Relaxed structures from a DFT study of Ti at the Σ5 (310)[001] symmetric tilt grain boundary in bcc Mo

They can include metastable forms and reference structures, such as a clean host or a free molecule. Learned potentials proposed many of the starting structures, and made any amorphous part.

A bicrystal and its third vector (Mo129Ti), relaxed in r2SCAN:
130
Lattice="7.8769 4.9818 -0.0015 -7.8769 4.9818 -0.0019 0.0006 -0.0091 26.3933" pbc="T T T"
Mo -4.726 4.441 0.002
Mo -1.575 4.44 0.001
Mo 1.574 4.44 0.001
Mo 4.726 4.441 0.001
Mo -0.001 9.425 0
Mo -1.995 1.497 1.198
Mo 1.158 1.497 1.196
Mo -3.571 6.477 1.193
Mo -0.42 6.477 1.193
Mo 2.729 6.479 1.191
Mo -3.472 3.494 2.116
Mo -0.321 3.492 2.114
Mo 2.83 3.495 2.115
Mo -1.896 8.476 2.114
Mo 1.255 8.475 2.114
Mo -0.333 0.484 3.115
Mo -5.061 5.467 3.115
Mo -1.91 5.466 3.113
Mo 1.242 5.466 3.114
Mo 4.394 5.466 3.115
Mo -1.902 2.493 4.121
Mo 1.25 2.493 4.119
Mo -3.475 7.475 4.116
Mo -0.327 7.476 4.114
Mo 2.822 7.475 4.115
Mo -6.63 4.478 5.102
Mo -3.478 4.479 5.108
Mo -0.327 4.479 5.103
Mo 2.824 4.48 5.107
Mo 5.976 4.477 5.103
Mo -0.326 1.489 6.096
Mo -5.054 6.469 6.1
Mo -1.901 6.47 6.091
Mo 1.25 6.471 6.093
Mo 4.403 6.467 6.101
Mo -5.052 3.485 7.102
Mo -1.902 3.494 7.106
Mo 1.248 3.494 7.104
Mo 4.397 3.486 7.105
Mo -0.328 8.471 7.109
Mo -6.62 5.486 8.088
Mo -3.47 5.486 8.101
Mo -0.326 5.48 8.096
Mo 2.82 5.484 8.103
Mo 5.966 5.488 8.089
Mo -3.476 2.487 9.084
Mo -0.329 2.474 9.089
Mo 2.819 2.489 9.085
Mo -1.91 7.458 9.073
Mo 1.256 7.461 9.076
Mo -5.067 4.493 10.083
Mo -1.907 4.495 10.088
Mo 1.241 4.495 10.085
Mo 4.406 4.492 10.088
Ti -0.329 9.482 10.081
Mo -1.904 1.495 11.1
Mo 1.258 1.489 11.095
Mo -3.475 6.459 11.086
Mo -0.332 6.477 11.081
Mo 2.822 6.464 11.089
Mo -3.566 3.476 11.997
Mo -0.414 3.482 12.003
Mo 2.724 3.471 12.004
Mo -2.015 8.446 12.019
Mo 1.155 8.453 12.011
Mo -0.011 0.515 13.18
Mo -4.724 5.501 13.199
Mo -1.575 5.504 13.199
Mo 1.57 5.503 13.194
Mo 4.717 5.504 13.197
Mo -2.728 3.464 14.387
Mo 0.427 3.462 14.39
Mo 3.576 3.462 14.386
Mo -1.154 8.445 14.389
Mo 1.994 8.441 14.382
Mo -1.257 1.466 15.306
Mo 1.896 1.462 15.307
Mo -2.829 6.446 15.311
Mo 0.32 6.445 15.311
Mo 3.47 6.445 15.31
Mo -4.392 4.473 16.309
Mo -1.241 4.472 16.309
Mo 1.91 4.473 16.308
Mo 5.062 4.475 16.311
Mo 0.335 9.455 16.304
Mo -2.824 2.464 17.312
Mo 0.326 2.463 17.312
Mo 3.476 2.464 17.311
Mo -1.249 7.446 17.313
Mo 1.902 7.446 17.312
Mo -5.973 5.461 18.294
Mo -2.823 5.46 18.296
Mo 0.327 5.459 18.297
Mo 3.478 5.461 18.297
Mo 6.629 5.461 18.296
Mo -4.399 3.469 19.292
Mo -1.247 3.469 19.292
Mo 1.903 3.469 19.291
Mo 5.054 3.469 19.293
Mo 0.328 8.451 19.289
Mo 0.328 1.469 20.3
Mo -4.398 6.452 20.296
Mo -1.247 6.451 20.299
Mo 1.904 6.452 20.298
Mo 5.054 6.452 20.298
Mo -5.974 4.46 21.294
Mo -2.823 4.46 21.294
Mo 0.328 4.46 21.294
Mo 3.478 4.46 21.293
Mo 6.629 4.46 21.295
Mo -1.249 2.475 22.279
Mo 1.902 2.475 22.278
Mo -2.824 7.457 22.278
Mo 0.326 7.458 22.277
Mo 3.477 7.457 22.278
Mo 0.335 0.466 23.281
Mo -4.392 5.448 23.281
Mo -1.241 5.448 23.281
Mo 1.91 5.447 23.28
Mo 5.061 5.447 23.279
Mo -2.83 3.475 24.283
Mo 0.321 3.475 24.283
Mo 3.472 3.475 24.281
Mo -1.254 8.457 24.282
Mo 1.896 8.457 24.281
Mo -1.156 1.478 25.202
Mo 1.996 1.478 25.201
Mo -2.731 6.46 25.201
Mo 0.42 6.46 25.2
Mo 3.571 6.458 25.201

A bicrystal and its third vector (Mo51Ti), relaxed in r2SCAN:
52
Lattice="6.3016 0 0.0005 -1.5754 4.9818 -0.0034 0.0022 -0.0174 26.3849" pbc="T T T"
Mo 1.577 4.444 -0.001
Mo 4.725 4.443 0.001
Mo 1.154 1.498 1.194
Mo 4.305 1.501 1.195
Mo -0.321 3.496 2.114
Mo 2.829 3.497 2.116
Mo 2.815 0.488 3.113
Mo 5.967 0.489 3.118
Mo 1.246 2.495 4.117
Mo 4.397 2.497 4.117
Mo -0.327 4.478 5.105
Mo 2.822 4.484 5.107
Mo -0.325 1.488 6.1
Mo 2.825 1.492 6.093
Mo 1.244 3.495 7.11
Mo 4.398 3.496 7.1
Mo 1.243 0.51 8.086
Mo 4.404 0.518 8.094
Mo -0.337 2.483 9.073
Mo 2.823 2.48 9.082
Ti 1.247 4.507 10.086
Mo 4.396 4.499 10.084
Mo 1.24 1.504 11.089
Mo 4.398 1.494 11.095
Mo -0.438 3.459 12.005
Mo 2.726 3.475 12.012
Mo -0.004 0.512 13.194
Mo 3.141 0.508 13.176
Mo 3.582 3.447 14.376
Mo 0.428 3.457 14.38
Mo 5.05 1.45 15.302
Mo 1.896 1.456 15.301
Mo -1.236 4.463 16.3
Mo 1.915 4.462 16.297
Mo 0.332 2.452 17.304
Mo 3.482 2.453 17.305
Mo 1.908 0.466 18.289
Mo 5.06 0.468 18.29
Mo 1.908 3.457 19.282
Mo 5.058 3.458 19.283
Mo 0.334 1.459 20.291
Mo 3.485 1.458 20.291
Mo 0.333 4.45 21.285
Mo 3.484 4.448 21.285
Mo 1.908 2.464 22.271
Mo 5.059 2.463 22.27
Mo 0.34 0.454 23.273
Mo 3.49 0.455 23.273
Mo 0.325 3.463 24.273
Mo 3.476 3.463 24.274
Mo 2.001 1.465 25.193
Mo 5.151 1.465 25.193

A bicrystal and its third vector (Mo25Ti), relaxed in r2SCAN:
26
Lattice="3.1508 0 0 1.5754 4.9818 -0.0065 0 -0.0347 26.3788" pbc="T T T"
Mo 1.575 4.443 0
Mo 1.141 1.501 1.192
Mo 2.824 3.501 2.119
Mo 2.807 0.491 3.115
Mo 1.237 2.498 4.119
Mo 2.816 4.481 5.107
Mo 2.818 1.492 6.096
Mo 1.235 3.502 7.108
Mo 1.235 0.523 8.074
Mo 2.804 2.467 9.075
Ti 4.392 4.508 10.091
Mo 1.229 1.509 11.096
Mo 2.701 3.444 12.023
Mo 3.131 0.482 13.174
Mo 3.584 3.421 14.372
Mo 1.888 1.417 15.297
Mo 1.916 4.431 16.293
Mo 3.482 2.42 17.3
Mo 1.909 0.433 18.286
Mo 1.908 3.425 19.278
Mo 3.483 1.426 20.286
Mo 3.485 4.418 21.281
Mo 1.91 2.432 22.266
Mo 0.341 0.424 23.27
Mo 3.468 3.432 24.268
Mo 2.005 1.431 25.19
